Relaxed structures from a DFT study of gaseous [GaF3]2; name: gallium trifluoride dimer

They can include metastable forms and fragments. An ion may have rearranged or come apart. Learned potentials proposed many of the starting structures.

The neutral form of (GaF3)2 (6 F and 2 Ga atoms, singlet), relaxed in ωB97X-D3(BJ):
8
pbc="F F F"
Ga 1.425 0.224 0.172
F 1.922 0.974 1.646
F 0.11 -1.106 0.53
F 2.441 -0.293 -1.125
Ga -1.425 -0.224 -0.172
F -2.444 0.292 1.123
F -0.111 1.107 -0.526
F -1.917 -0.974 -1.648

The cation of (GaF3)2 (6 F and 2 Ga atoms, charge +1, doublet), relaxed in ωB97X-D3(BJ):
8
pbc="F F F"
Ga 1.328 0.29 0.358
F 2.772 0.773 1.092
F -0.015 -0.827 1.074
F 1.226 -0.538 -1.313
Ga -1.4 -0.117 0.004
F -3.057 -0.1 0.334
F -0.201 1.342 0.006
F -0.651 -0.823 -1.554

The anion of (GaF3)2 (6 F and 2 Ga atoms, charge -1, doublet), relaxed in ωB97X-D3(BJ):
8
pbc="F F F"
Ga 1.151 -0.728 -0.77
F 2.801 -0.207 -0.399
F 0.681 -2.242 0.022
F 0.791 -0.711 -2.504
Ga -1.727 0.51 0.893
F -1.234 0.842 2.587
F 0.026 0.561 -0.012
F -2.488 1.976 0.182
